Relaxed structures from a DFT study of the etch step (*N)2SiF2 + HF(g) + NH3(g) → (*N)SiF3 + *NH + NH3(g) (HF breaking the Si-N back bond, with NH3 as the proton's relay; once the site has reacted with 1 HF) on β-Si3N4(10-10) with 4.5 NH2 and 4.5 NH per nm²

They can include metastable forms and reference structures, such as a clean host or a free molecule. Learned potentials proposed many of the starting structures, and made any amorphous part.

A slab (FH28N53Si36), relaxed in r2SCAN+rVV10 with the first 48 atoms held:
118
Lattice="11.5584 0 0 -1.5723 11.451 0 0 0 22.5" pbc="T T F"
H 10.957 0.417 6
H 8.768 2.325 6
H 6.58 4.234 6
H 4.391 6.142 6
H 2.203 8.051 6
H 0.014 9.96 6
H 4.838 0.961 7.159
H 2.649 2.869 7.159
H 0.461 4.778 7.159
H 9.831 6.686 7.159
H 7.642 8.595 7.159
H 5.454 10.504 7.159
Si 10.872 0.317 7.477
Si 8.683 2.225 7.477
Si 6.495 4.134 7.477
Si 4.306 6.042 7.477
Si 2.118 7.951 7.477
Si -0.071 9.859 7.477
N 5.232 0.477 7.955
N 9.247 0.663 7.975
N 3.044 2.386 7.955
N 7.058 2.571 7.975
N 0.855 4.294 7.955
N 4.87 4.48 7.975
N 10.225 6.203 7.955
N 2.681 6.388 7.975
N 8.037 8.111 7.955
N 0.493 8.297 7.975
N 5.848 10.02 7.955
N 9.863 10.205 7.975
N 0.355 1.511 8.179
N 9.725 3.42 8.179
N 7.536 5.328 8.179
N 5.348 7.237 8.179
N 3.159 9.145 8.179
N 0.971 11.054 8.179
Si 1.998 1.187 8.629
Si -0.191 3.095 8.629
Si 9.18 5.003 8.629
Si 6.991 6.912 8.629
Si 4.803 8.82 8.629
Si 2.614 10.729 8.629
Si 6.138 1.516 8.997
Si 3.95 3.425 8.997
Si 1.761 5.333 8.997
Si -0.427 7.242 8.997
Si 8.943 9.15 8.997
Si 6.754 11.059 8.997
N 7.248 0.597 9.945
N 5.061 2.507 9.946
N 2.873 4.415 9.946
N 0.685 6.324 9.943
N 10.058 8.236 9.948
N 7.87 10.143 9.947
N 2.124 1.272 10.355
N -0.068 3.175 10.358
N 9.302 5.083 10.36
N 7.113 6.991 10.361
N 4.937 8.906 10.355
N 2.746 10.819 10.354
Si 3.247 0.358 11.303
Si 1.047 2.249 11.31
Si 10.414 4.155 11.31
Si 8.23 6.069 11.313
Si 6.047 7.984 11.313
Si 3.869 9.9 11.297
Si 7.373 0.729 11.671
Si 5.185 2.638 11.673
Si 2.994 4.532 11.672
Si 0.799 6.434 11.666
Si 10.168 8.365 11.676
Si 7.996 10.273 11.677
N 9.003 0.395 12.142
N 6.817 2.305 12.143
N 4.629 4.214 12.15
N 2.431 6.106 12.144
N 0.251 8.012 12.148
N 9.632 9.94 12.162
N 4.139 1.43 12.299
N 1.946 3.327 12.306
N -0.242 5.23 12.311
N 9.139 7.143 12.306
N 2.958 8.842 12.33
N 6.955 9.055 12.303
N 0.776 10.753 12.346
N 4.759 10.966 12.301
N 0.152 1.209 12.362
N 9.525 3.119 12.375
N 7.337 5.033 12.38
N 5.141 6.95 12.38
Si 1.335 9.194 12.747
Si 3.505 7.272 12.828
Si 10.087 1.542 12.851
Si 7.897 3.454 12.853
Si 5.707 5.372 12.856
Si -0.843 11.11 12.882
H 0.158 4.754 13.11
H 9.509 6.691 13.132
H 4.419 1.037 13.188
H 2.282 2.892 13.156
H 7.296 8.625 13.153
H 5.081 10.551 13.165
F 1.276 9.053 14.358
N 10.067 1.259 14.547
N 3.378 7.046 14.539
N 7.847 3.185 14.558
N 5.652 5.135 14.567
N -0.759 11.031 14.587
H 2.43 7.041 14.891
H 9.183 1.49 14.986
H 6.941 3.41 14.958
H 4.757 5.419 14.956
H -0.095 10.397 15
H 10.831 1.67 15.068
H 8.56 3.675 15.083
H 6.382 5.623 15.072
H 3.908 7.702 15.101
H 9.927 11.06 15.093

A slab (F2H29N53Si36), relaxed in r2SCAN+rVV10 with the first 48 atoms held:
120
Lattice="11.5584 0 0 -1.5723 11.451 0 0 0 22.5" pbc="T T F"
H 10.957 0.417 6
H 8.768 2.325 6
H 6.58 4.234 6
H 4.391 6.142 6
H 2.203 8.051 6
H 0.014 9.96 6
H 4.838 0.961 7.159
H 2.649 2.869 7.159
H 0.461 4.778 7.159
H 9.831 6.686 7.159
H 7.642 8.595 7.159
H 5.454 10.504 7.159
Si 10.872 0.317 7.477
Si 8.683 2.225 7.477
Si 6.495 4.134 7.477
Si 4.306 6.042 7.477
Si 2.118 7.951 7.477
Si -0.071 9.859 7.477
N 5.232 0.477 7.955
N 9.247 0.663 7.975
N 3.044 2.386 7.955
N 7.058 2.571 7.975
N 0.855 4.294 7.955
N 4.87 4.48 7.975
N 10.225 6.203 7.955
N 2.681 6.388 7.975
N 8.037 8.111 7.955
N 0.493 8.297 7.975
N 5.848 10.02 7.955
N 9.863 10.205 7.975
N 0.355 1.511 8.179
N 9.725 3.42 8.179
N 7.536 5.328 8.179
N 5.348 7.237 8.179
N 3.159 9.145 8.179
N 0.971 11.054 8.179
Si 1.998 1.187 8.629
Si -0.191 3.095 8.629
Si 9.18 5.003 8.629
Si 6.991 6.912 8.629
Si 4.803 8.82 8.629
Si 2.614 10.729 8.629
Si 6.138 1.516 8.997
Si 3.95 3.425 8.997
Si 1.761 5.333 8.997
Si -0.427 7.242 8.997
Si 8.943 9.15 8.997
Si 6.754 11.059 8.997
N 7.255 0.602 9.937
N 5.066 2.512 9.941
N 2.875 4.419 9.944
N 0.688 6.334 9.941
N 10.057 8.231 9.942
N 7.867 10.14 9.941
N 2.116 1.249 10.364
N -0.066 3.162 10.364
N 9.303 5.083 10.367
N 7.099 6.988 10.361
N 4.918 8.895 10.361
N 2.742 10.814 10.36
Si 3.268 0.379 11.314
Si 1.056 2.246 11.324
Si 10.418 4.151 11.317
Si 8.213 6.066 11.315
Si 6.045 7.99 11.326
Si 3.898 9.923 11.306
Si 7.404 0.76 11.657
Si 5.213 2.666 11.662
Si 3.01 4.56 11.667
Si 0.799 6.425 11.658
Si 10.131 8.351 11.662
Si 8.005 10.289 11.666
N 9.036 0.419 12.121
N 6.846 2.332 12.125
N 4.644 4.238 12.141
N 2.446 6.145 12.13
N 9.648 9.95 12.127
N 0.168 7.943 12.18
N 4.169 1.468 12.282
N 1.965 3.345 12.304
N -0.21 5.196 12.323
N 9.081 7.153 12.317
N 6.966 9.074 12.288
N 4.794 11.01 12.268
N 0.192 1.207 12.409
N 9.543 3.122 12.399
N 7.338 5.036 12.394
N 5.144 6.97 12.41
N 3.06 8.949 12.495
N 0.867 10.839 12.499
Si 10.114 1.543 12.869
Si 7.913 3.466 12.866
Si 5.712 5.389 12.872
Si 3.501 7.31 12.863
Si -0.813 11.067 12.887
H 0.262 4.651 13.035
H 2.333 2.898 13.134
H 9.492 6.671 13.108
H 4.359 1.151 13.223
H 0.127 7.911 13.198
H 7.244 8.689 13.18
H 4.942 10.719 13.223
Si 1.899 9.814 13.406
F 2.691 10.777 14.429
F 1.199 8.863 14.479
N 10.043 1.246 14.565
N 7.845 3.188 14.569
N 5.654 5.132 14.58
N 3.359 7.006 14.562
N -0.88 10.738 14.566
H 2.416 6.893 14.904
H 9.149 1.505 14.971
H 6.935 3.412 14.96
H 4.762 5.43 14.967
H 9.768 10.861 14.989
H 10.789 1.659 15.109
H 8.551 3.68 15.103
H 6.389 5.612 15.087
H 3.841 7.651 15.176
H -0.169 11.134 15.165

A slab (F2H29N53Si36), relaxed in r2SCAN+rVV10 with the first 48 atoms held:
120
Lattice="11.5584 0 0 -1.5723 11.451 0 0 0 22.5" pbc="T T F"
H 10.96 0.42 6
H 8.77 2.33 6
H 6.58 4.23 6
H 4.39 6.14 6
H 2.2 8.05 6
H 0.01 9.96 6
H 4.84 0.96 7.16
H 2.65 2.87 7.16
H 0.46 4.78 7.16
H 9.83 6.69 7.16
H 7.64 8.6 7.16
H 5.45 10.5 7.16
Si 10.87 0.32 7.48
Si 8.68 2.23 7.48
Si 6.49 4.13 7.48
Si 4.31 6.04 7.48
Si 2.12 7.95 7.48
Si -0.07 9.86 7.48
N 5.23 0.48 7.96
N 9.25 0.66 7.98
N 3.04 2.39 7.96
N 7.06 2.57 7.98
N 0.86 4.29 7.96
N 4.87 4.48 7.98
N 10.23 6.2 7.96
N 2.68 6.39 7.98
N 8.04 8.11 7.96
N 0.49 8.3 7.98
N 5.85 10.02 7.96
N 9.86 10.21 7.98
N 0.35 1.51 8.18
N 9.72 3.42 8.18
N 7.54 5.33 8.18
N 5.35 7.24 8.18
N 3.16 9.15 8.18
N 0.97 11.05 8.18
Si 2 1.19 8.63
Si -0.19 3.1 8.63
Si 9.18 5 8.63
Si 6.99 6.91 8.63
Si 4.8 8.82 8.63
Si 2.61 10.73 8.63
Si 6.14 1.52 9
Si 3.95 3.42 9
Si 1.76 5.33 9
Si -0.43 7.24 9
Si 8.94 9.15 9
Si 6.75 11.06 9
N 7.256 0.606 9.942
N 5.069 2.513 9.944
N 2.879 4.417 9.944
N 0.688 6.313 9.93
N 10.04 8.227 9.935
N 7.866 10.143 9.946
N 2.114 1.256 10.369
N -0.065 3.177 10.369
N 9.303 5.093 10.367
N 7.101 6.998 10.368
N 4.911 8.902 10.367
N 2.735 10.816 10.366
Si 3.276 0.399 11.322
Si 1.067 2.272 11.333
Si 10.435 4.186 11.322
Si 8.242 6.097 11.322
Si 6.059 8.013 11.333
Si 3.908 9.946 11.315
Si 0.821 6.456 11.648
H 0.844 8.723 11.585
Si 7.425 0.785 11.659
Si 5.229 2.69 11.663
Si 3.028 4.584 11.662
Si 10.172 8.384 11.655
Si 8.037 10.313 11.665
N 0.254 8.03 12.042
N 9.061 0.448 12.122
N 6.87 2.366 12.116
N 4.668 4.27 12.13
N 2.474 6.18 12.106
N 9.695 9.989 12.108
N 4.185 1.49 12.278
N 1.978 3.377 12.294
N -0.214 5.269 12.31
N 9.152 7.178 12.296
N 6.991 9.1 12.28
N 4.811 11.035 12.268
N 0.209 1.245 12.442
N 9.567 3.167 12.422
N 7.364 5.087 12.425
N 5.159 7.011 12.441
N 3.057 8.985 12.52
N 0.887 10.847 12.515
Si 10.127 1.581 12.881
Si 7.929 3.502 12.875
Si 5.725 5.421 12.881
Si 3.506 7.339 12.876
Si -0.796 11.114 12.925
H 2.232 3.008 13.201
H 0.124 4.828 13.154
H 9.342 6.857 13.234
H 7.109 8.836 13.247
H 4.277 1.251 13.255
H 4.872 10.816 13.252
Si 1.936 9.878 13.469
F 1.171 8.97 14.527
F 2.768 10.828 14.457
N 10.047 1.296 14.579
N 7.837 3.205 14.574
N 5.639 5.144 14.586
N 3.324 7.027 14.569
N -0.849 10.977 14.633
H 2.367 6.932 14.88
H 9.14 1.521 14.973
H 6.92 3.421 14.953
H 4.736 5.419 14.962
H -0.447 10.151 15.048
H 9.797 11.171 15.028
H 10.768 1.755 15.123
H 8.532 3.692 15.126
H 6.357 5.624 15.117
H 3.803 7.655 15.203

A slab (F2H29N53Si36), relaxed in r2SCAN+rVV10 with the first 48 atoms held:
120
Lattice="11.5584 0 0 -1.5723 11.451 0 0 0 22.5" pbc="T T F"
H 10.96 0.42 6
H 8.77 2.33 6
H 6.58 4.23 6
H 4.39 6.14 6
H 2.2 8.05 6
H 0.01 9.96 6
H 4.84 0.96 7.16
H 2.65 2.87 7.16
H 0.46 4.78 7.16
H 9.83 6.69 7.16
H 7.64 8.6 7.16
H 5.45 10.5 7.16
Si 10.87 0.32 7.48
Si 8.68 2.23 7.48
Si 6.49 4.13 7.48
Si 4.31 6.04 7.48
Si 2.12 7.95 7.48
Si -0.07 9.86 7.48
N 5.23 0.48 7.96
N 9.25 0.66 7.98
N 3.04 2.39 7.96
N 7.06 2.57 7.98
N 0.86 4.29 7.96
N 4.87 4.48 7.98
N 10.23 6.2 7.96
N 2.68 6.39 7.98
N 8.04 8.11 7.96
N 0.49 8.3 7.98
N 5.85 10.02 7.96
N 9.86 10.21 7.98
N 0.35 1.51 8.18
N 9.72 3.42 8.18
N 7.54 5.33 8.18
N 5.35 7.24 8.18
N 3.16 9.15 8.18
N 0.97 11.05 8.18
Si 2 1.19 8.63
Si -0.19 3.1 8.63
Si 9.18 5 8.63
Si 6.99 6.91 8.63
Si 4.8 8.82 8.63
Si 2.61 10.73 8.63
Si 6.14 1.52 9
Si 3.95 3.42 9
Si 1.76 5.33 9
Si -0.43 7.24 9
Si 8.94 9.15 9
Si 6.75 11.06 9
N 7.254 0.605 9.942
N 5.069 2.514 9.944
N 2.88 4.418 9.943
N 0.688 6.313 9.929
N 10.039 8.229 9.938
N 7.864 10.142 9.945
N 2.121 1.257 10.369
N -0.061 3.179 10.368
N 9.305 5.091 10.367
N 7.104 6.996 10.368
N 4.912 8.9 10.367
N 2.733 10.812 10.368
Si 3.279 0.398 11.326
Si 1.069 2.27 11.33
Si 10.438 4.185 11.323
Si 8.243 6.094 11.322
Si 6.059 8.009 11.331
Si 3.906 9.941 11.317
H 0.838 8.72 11.545
Si 0.823 6.458 11.646
Si 7.422 0.782 11.658
Si 5.23 2.689 11.662
Si 3.028 4.583 11.661
Si 10.168 8.379 11.66
Si 8.028 10.311 11.663
N 0.257 8.036 12.03
N 9.058 0.447 12.114
N 6.87 2.364 12.117
N 4.668 4.267 12.13
N 2.474 6.179 12.105
N 9.679 9.983 12.117
N 4.188 1.489 12.283
N 1.979 3.375 12.294
N -0.212 5.271 12.309
N 9.15 7.173 12.302
N 6.986 9.098 12.281
N 4.807 11.033 12.27
N 0.212 1.237 12.429
N 9.572 3.162 12.423
N 7.367 5.08 12.423
N 5.162 7.004 12.438
N 3.058 8.977 12.518
N 0.886 10.851 12.524
Si 10.131 1.572 12.875
Si 7.934 3.497 12.875
Si 5.728 5.415 12.88
Si 3.511 7.332 12.877
Si -0.8 11.094 12.91
H 4.34 1.204 13.241
H 2.264 2.988 13.184
H 0.119 4.839 13.16
H 9.363 6.835 13.229
H 7.138 8.807 13.236
H 4.892 10.794 13.247
Si 1.914 9.84 13.47
F 1.206 8.899 14.525
F 2.722 10.817 14.463
N 10.04 1.263 14.57
N 7.847 3.202 14.575
N 5.647 5.136 14.585
N 3.35 7.013 14.57
N -0.88 10.783 14.589
H 2.394 6.967 14.896
H 9.138 1.516 14.963
H 6.933 3.425 14.957
H 4.744 5.412 14.961
H 9.773 10.933 15.014
H 10.773 1.688 15.124
H 8.548 3.689 15.121
H 6.365 5.619 15.112
H 3.859 7.631 15.19
H -0.151 11.136 15.191

A slab (F2H29N53Si36), relaxed in r2SCAN+rVV10 with the first 48 atoms held:
120
Lattice="11.5584 0 0 -1.5723 11.451 0 0 0 25" pbc="T T F"
H 10.96 0.42 6
H 8.77 2.33 6
H 6.58 4.23 6
H 4.39 6.14 6
H 2.2 8.05 6
H 0.01 9.96 6
H 4.84 0.96 7.16
H 2.65 2.87 7.16
H 0.46 4.78 7.16
H 9.83 6.69 7.16
H 7.64 8.6 7.16
H 5.45 10.5 7.16
Si 10.87 0.32 7.48
Si 8.68 2.23 7.48
Si 6.49 4.13 7.48
Si 4.31 6.04 7.48
Si 2.12 7.95 7.48
Si -0.07 9.86 7.48
N 5.23 0.48 7.96
N 9.25 0.66 7.98
N 3.04 2.39 7.96
N 7.06 2.57 7.98
N 0.86 4.29 7.96
N 4.87 4.48 7.98
N 10.23 6.2 7.96
N 2.68 6.39 7.98
N 8.04 8.11 7.96
N 0.49 8.3 7.98
N 5.85 10.02 7.96
N 9.86 10.21 7.98
N 0.35 1.51 8.18
N 9.72 3.42 8.18
N 7.54 5.33 8.18
N 5.35 7.24 8.18
N 3.16 9.15 8.18
N 0.97 11.05 8.18
Si 2 1.19 8.63
Si -0.19 3.1 8.63
Si 9.18 5 8.63
Si 6.99 6.91 8.63
Si 4.8 8.82 8.63
Si 2.61 10.73 8.63
Si 6.14 1.52 9
Si 3.95 3.42 9
Si 1.76 5.33 9
Si -0.43 7.24 9
Si 8.94 9.15 9
Si 6.75 11.06 9
N 7.256 0.606 9.942
N 5.069 2.513 9.944
N 2.879 4.417 9.944
N 0.688 6.313 9.93
N 10.04 8.227 9.935
N 7.866 10.143 9.946
N 2.113 1.256 10.369
N -0.065 3.177 10.369
N 9.303 5.093 10.367
N 7.102 6.999 10.368
N 4.911 8.903 10.367
N 2.734 10.817 10.366
Si 3.276 0.4 11.322
Si 1.066 2.272 11.333
Si 10.435 4.186 11.322
Si 8.242 6.098 11.322
Si 6.059 8.014 11.332
Si 3.907 9.947 11.314
Si 0.821 6.456 11.647
H 0.843 8.724 11.583
Si 7.424 0.784 11.659
Si 5.229 2.69 11.663
Si 3.028 4.584 11.662
Si 10.171 8.383 11.655
Si 8.037 10.313 11.665
N 0.253 8.03 12.041
N 9.061 0.447 12.123
N 6.87 2.366 12.116
N 4.668 4.27 12.13
N 2.474 6.18 12.105
N 9.695 9.989 12.108
N 4.184 1.49 12.278
N 1.977 3.378 12.294
N -0.214 5.269 12.311
N 9.152 7.177 12.299
N 6.991 9.1 12.279
N 4.811 11.035 12.268
N 0.209 1.245 12.441
N 9.566 3.167 12.421
N 7.363 5.086 12.424
N 5.158 7.011 12.441
N 3.056 8.985 12.519
N 0.887 10.848 12.514
Si 10.126 1.581 12.88
Si 7.929 3.502 12.875
Si 5.725 5.422 12.881
Si 3.506 7.339 12.876
Si -0.796 11.114 12.925
H 0.132 4.823 13.149
H 2.23 3.008 13.201
H 9.367 6.838 13.225
H 7.101 8.842 13.249
H 4.271 1.254 13.257
H 4.861 10.825 13.254
Si 1.935 9.877 13.468
F 1.169 8.97 14.526
F 2.768 10.827 14.456
N 10.048 1.299 14.58
N 7.836 3.205 14.574
N 5.638 5.144 14.586
N 3.325 7.028 14.569
N -0.848 10.98 14.633
H 2.368 6.939 14.883
H 9.141 1.527 14.974
H 6.919 3.423 14.952
H 4.734 5.416 14.961
H -0.447 10.153 15.049
H 9.799 11.176 15.028
H 10.77 1.758 15.121
H 8.531 3.693 15.126
H 6.353 5.627 15.117
H 3.809 7.653 15.202

A slab (F3H33N54Si36), relaxed in r2SCAN+rVV10 with the first 48 atoms held:
126
Lattice="11.5584 0 0 -1.5723 11.451 0 0 0 25" pbc="T T F"
H 10.96 0.42 6
H 8.77 2.33 6
H 6.58 4.23 6
H 4.39 6.14 6
H 2.2 8.05 6
H 0.01 9.96 6
H 4.84 0.96 7.16
H 2.65 2.87 7.16
H 0.46 4.78 7.16
H 9.83 6.69 7.16
H 7.64 8.6 7.16
H 5.45 10.5 7.16
Si 10.87 0.32 7.48
Si 8.68 2.23 7.48
Si 6.49 4.13 7.48
Si 4.31 6.04 7.48
Si 2.12 7.95 7.48
Si -0.07 9.86 7.48
N 5.23 0.48 7.96
N 9.25 0.66 7.98
N 3.04 2.39 7.96
N 7.06 2.57 7.98
N 0.86 4.29 7.96
N 4.87 4.48 7.98
N 10.23 6.2 7.96
N 2.68 6.39 7.98
N 8.04 8.11 7.96
N 0.49 8.3 7.98
N 5.85 10.02 7.96
N 9.86 10.21 7.98
N 0.35 1.51 8.18
N 9.72 3.42 8.18
N 7.54 5.33 8.18
N 5.35 7.24 8.18
N 3.16 9.15 8.18
N 0.97 11.05 8.18
Si 2 1.19 8.63
Si -0.19 3.1 8.63
Si 9.18 5 8.63
Si 6.99 6.91 8.63
Si 4.8 8.82 8.63
Si 2.61 10.73 8.63
Si 6.14 1.52 9
Si 3.95 3.42 9
Si 1.76 5.33 9
Si -0.43 7.24 9
Si 8.94 9.15 9
Si 6.75 11.06 9
N 7.257 0.608 9.944
N 5.072 2.518 9.938
N 2.887 4.415 9.933
N 0.682 6.304 9.934
N 10.04 8.228 9.937
N 7.867 10.145 9.949
N 2.131 1.283 10.375
N -0.092 3.165 10.363
N 9.293 5.091 10.366
N 7.095 6.997 10.37
N 4.905 8.9 10.369
N 2.735 10.815 10.371
Si 3.277 0.406 11.328
Si 1.061 2.282 11.33
Si 10.428 4.185 11.323
Si 8.238 6.097 11.321
Si 6.05 8.009 11.335
Si 3.901 9.939 11.321
Si 3.022 4.587 11.648
H 0.845 8.716 11.586
Si 7.423 0.78 11.66
Si 5.231 2.693 11.652
Si 0.816 6.445 11.655
Si 10.172 8.382 11.659
Si 8.036 10.31 11.671
N 0.254 8.024 12.045
N 9.054 0.442 12.138
N 6.865 2.361 12.117
N 4.669 4.271 12.113
N 2.477 6.177 12.091
N 9.693 9.988 12.119
N 4.209 1.479 12.298
N 1.975 3.387 12.265
N -0.221 5.261 12.308
N 9.142 7.182 12.3
N 6.979 9.102 12.285
N 4.803 11.033 12.279
N 0.199 1.253 12.434
N 9.554 3.169 12.424
N 7.357 5.086 12.427
N 5.145 7.012 12.443
N 3.058 8.985 12.543
N 0.882 10.844 12.504
Si 10.12 1.587 12.884
Si 7.92 3.502 12.872
Si 5.717 5.426 12.872
Si 3.484 7.332 12.89
Si -0.797 11.127 12.925
H 4.591 1.027 13.119
H 1.617 3.562 13.197
H 9.331 6.863 13.239
H 7.13 8.809 13.24
H 4.993 10.71 13.217
H -0.045 4.975 13.264
Si 1.917 9.875 13.475
H 3.333 2.504 14.114
F 1.147 8.984 14.537
F 2.745 10.842 14.458
N 10.057 1.325 14.588
N 7.813 3.206 14.572
N 5.596 5.18 14.595
N 3.258 6.994 14.563
N -0.835 11.01 14.635
H 2.432 6.456 14.805
F 1.397 4.449 14.941
H 4.787 5.706 14.938
H 9.14 1.516 14.977
N 3.341 2.981 15.019
H 6.892 3.369 14.961
H 2.271 3.798 15.049
H -0.493 10.155 15.049
H 9.827 11.27 15.032
H 10.744 1.863 15.106
H 4.209 3.519 15.065
H 8.496 3.689 15.142
H 6.412 5.513 15.094
H 3.439 7.7 15.26
H 3.339 2.274 15.745

A slab (F3H33N54Si36), relaxed in r2SCAN+rVV10 with the first 48 atoms held:
126
Lattice="11.5584 0 0 -1.5723 11.451 0 0 0 25" pbc="T T F"
H 10.96 0.42 6
H 8.77 2.33 6
H 6.58 4.23 6
H 4.39 6.14 6
H 2.2 8.05 6
H 0.01 9.96 6
H 4.84 0.96 7.16
H 2.65 2.87 7.16
H 0.46 4.78 7.16
H 9.83 6.69 7.16
H 7.64 8.6 7.16
H 5.45 10.5 7.16
Si 10.87 0.32 7.48
Si 8.68 2.23 7.48
Si 6.49 4.13 7.48
Si 4.31 6.04 7.48
Si 2.12 7.95 7.48
Si -0.07 9.86 7.48
N 5.23 0.48 7.96
N 9.25 0.66 7.98
N 3.04 2.39 7.96
N 7.06 2.57 7.98
N 0.86 4.29 7.96
N 4.87 4.48 7.98
N 10.23 6.2 7.96
N 2.68 6.39 7.98
N 8.04 8.11 7.96
N 0.49 8.3 7.98
N 5.85 10.02 7.96
N 9.86 10.21 7.98
N 0.35 1.51 8.18
N 9.72 3.42 8.18
N 7.54 5.33 8.18
N 5.35 7.24 8.18
N 3.16 9.15 8.18
N 0.97 11.05 8.18
Si 2 1.19 8.63
Si -0.19 3.1 8.63
Si 9.18 5 8.63
Si 6.99 6.91 8.63
Si 4.8 8.82 8.63
Si 2.61 10.73 8.63
Si 6.14 1.52 9
Si 3.95 3.42 9
Si 1.76 5.33 9
Si -0.43 7.24 9
Si 8.94 9.15 9
Si 6.75 11.06 9
N 7.257 0.609 9.945
N 5.072 2.519 9.939
N 2.885 4.413 9.936
N 0.682 6.305 9.935
N 10.039 8.227 9.935
N 7.867 10.144 9.948
N 2.132 1.286 10.374
N -0.093 3.161 10.364
N 9.293 5.087 10.365
N 7.098 7.001 10.368
N 4.905 8.905 10.368
N 2.736 10.819 10.37
Si 3.281 0.413 11.324
Si 1.056 2.277 11.333
Si 10.422 4.176 11.325
Si 8.232 6.089 11.317
Si 6.047 8.009 11.331
Si 3.9 9.943 11.322
H 0.831 8.703 11.565
Si 7.431 0.78 11.663
Si 5.232 2.692 11.654
Si 3.019 4.583 11.654
Si 0.815 6.437 11.658
Si 10.164 8.361 11.655
Si 8.024 10.311 11.669
N 0.247 8.018 12.043
N 9.066 0.445 12.132
N 6.862 2.358 12.123
N 4.665 4.268 12.122
N 2.473 6.173 12.097
N 9.678 9.962 12.122
N 4.211 1.478 12.302
N 1.97 3.381 12.269
N -0.228 5.257 12.31
N 9.134 7.168 12.309
N 6.975 9.098 12.286
N 4.806 11.032 12.282
N 0.201 1.238 12.436
N 9.546 3.165 12.424
N 7.346 5.077 12.411
N 5.137 7.01 12.427
N 3.047 8.988 12.537
N 0.872 10.855 12.495
Si 10.122 1.6 12.925
Si 7.917 3.502 12.875
Si 5.715 5.431 12.866
Si 3.481 7.336 12.888
Si -0.818 11.104 12.876
H 4.612 1.012 13.106
H 1.634 3.534 13.213
H 9.411 6.776 13.198
H 7.168 8.77 13.222
H 5.015 10.692 13.21
H -0.046 4.96 13.262
Si 1.89 9.86 13.466
H 3.416 2.543 14.165
F 1.127 8.968 14.528
F 2.696 10.838 14.462
N 10.101 1.508 14.629
N 7.83 3.234 14.573
N 5.617 5.219 14.594
N 3.274 7.019 14.565
N -1.016 10.868 14.577
H 2.476 6.447 14.824
H 4.837 5.781 14.948
H -1.053 9.905 14.88
H 10.605 0.709 14.997
N 3.442 3.082 15.034
H 6.931 3.399 15.005
H 4.306 3.635 15.014
F 1.518 4.6 14.951
H 9.193 1.619 15.058
H 8.567 3.642 15.133
H 2.348 3.938 15.054
H 6.461 5.512 15.071
H 3.438 7.743 15.248
H -0.388 11.374 15.189
H 3.485 2.435 15.812

A slab (F3H33N54Si36), relaxed in r2SCAN+rVV10 with the first 48 atoms held:
126
Lattice="11.5584 0 0 -1.5723 11.451 0 0 0 25" pbc="T T F"
H 10.96 0.42 6
H 8.77 2.33 6
H 6.58 4.23 6
H 4.39 6.14 6
H 2.2 8.05 6
H 0.01 9.96 6
H 4.84 0.96 7.16
H 2.65 2.87 7.16
H 0.46 4.78 7.16
H 9.83 6.69 7.16
H 7.64 8.6 7.16
H 5.45 10.5 7.16
Si 10.87 0.32 7.48
Si 8.68 2.23 7.48
Si 6.49 4.13 7.48
Si 4.31 6.04 7.48
Si 2.12 7.95 7.48
Si -0.07 9.86 7.48
N 5.23 0.48 7.96
N 9.25 0.66 7.98
N 3.04 2.39 7.96
N 7.06 2.57 7.98
N 0.86 4.29 7.96
N 4.87 4.48 7.98
N 10.23 6.2 7.96
N 2.68 6.39 7.98
N 8.04 8.11 7.96
N 0.49 8.3 7.98
N 5.85 10.02 7.96
N 9.86 10.21 7.98
N 0.35 1.51 8.18
N 9.72 3.42 8.18
N 7.54 5.33 8.18
N 5.35 7.24 8.18
N 3.16 9.15 8.18
N 0.97 11.05 8.18
Si 2 1.19 8.63
Si -0.19 3.1 8.63
Si 9.18 5 8.63
Si 6.99 6.91 8.63
Si 4.8 8.82 8.63
Si 2.61 10.73 8.63
Si 6.14 1.52 9
Si 3.95 3.42 9
Si 1.76 5.33 9
Si -0.43 7.24 9
Si 8.94 9.15 9
Si 6.75 11.06 9
N 7.255 0.607 9.943
N 5.074 2.521 9.937
N 2.886 4.416 9.936
N 0.684 6.305 9.935
N 10.039 8.228 9.939
N 7.864 10.143 9.948
N 2.137 1.282 10.374
N -0.087 3.168 10.36
N 9.296 5.092 10.366
N 7.096 6.994 10.369
N 4.907 8.898 10.369
N 2.733 10.813 10.373
Si 3.278 0.406 11.333
Si 1.062 2.278 11.325
Si 10.43 4.182 11.322
Si 8.24 6.094 11.323
Si 6.051 8.005 11.332
Si 3.899 9.936 11.319
H 0.841 8.707 11.544
Si 7.422 0.779 11.659
Si 5.231 2.693 11.651
Si 3.019 4.581 11.654
Si 0.814 6.444 11.657
Si 10.17 8.38 11.663
Si 8.027 10.309 11.668
N 0.257 8.029 12.034
N 9.051 0.44 12.134
N 6.864 2.359 12.116
N 4.668 4.268 12.114
N 2.471 6.17 12.11
N 9.677 9.983 12.121
N 4.219 1.472 12.306
N 1.978 3.375 12.264
N -0.22 5.258 12.31
N 9.142 7.179 12.3
N 6.972 9.1 12.285
N 4.8 11.031 12.282
N 0.2 1.241 12.412
N 9.557 3.163 12.421
N 7.359 5.081 12.427
N 5.149 7.005 12.44
N 3.056 8.977 12.53
N 0.88 10.848 12.515
Si 10.127 1.579 12.881
Si 7.925 3.496 12.871
Si 5.72 5.419 12.872
Si 3.494 7.33 12.883
Si -0.804 11.106 12.911
H 4.675 0.969 13.059
H 1.651 3.49 13.22
H 7.133 8.804 13.238
H 5.022 10.684 13.205
H -0.042 4.947 13.258
H 9.281 6.906 13.262
Si 1.897 9.837 13.471
H 3.465 2.395 14.116
F 1.188 8.908 14.531
F 2.704 10.822 14.464
N 10.068 1.3 14.58
N 7.821 3.196 14.57
N 5.6 5.173 14.593
N 3.309 7.005 14.572
N -0.886 10.805 14.591
H 2.398 6.657 14.844
H 4.79 5.695 14.941
H 9.159 1.512 14.977
N 3.425 2.873 15.022
H 6.9 3.348 14.964
H 4.198 3.544 15.027
F 1.217 3.929 15.015
H 9.78 11.037 15.009
H 10.775 1.816 15.094
H 2.188 3.481 15.098
H 8.506 3.675 15.142
H 6.418 5.493 15.098
H 3.591 7.722 15.228
H -0.14 11.152 15.177
H 3.597 2.185 15.745
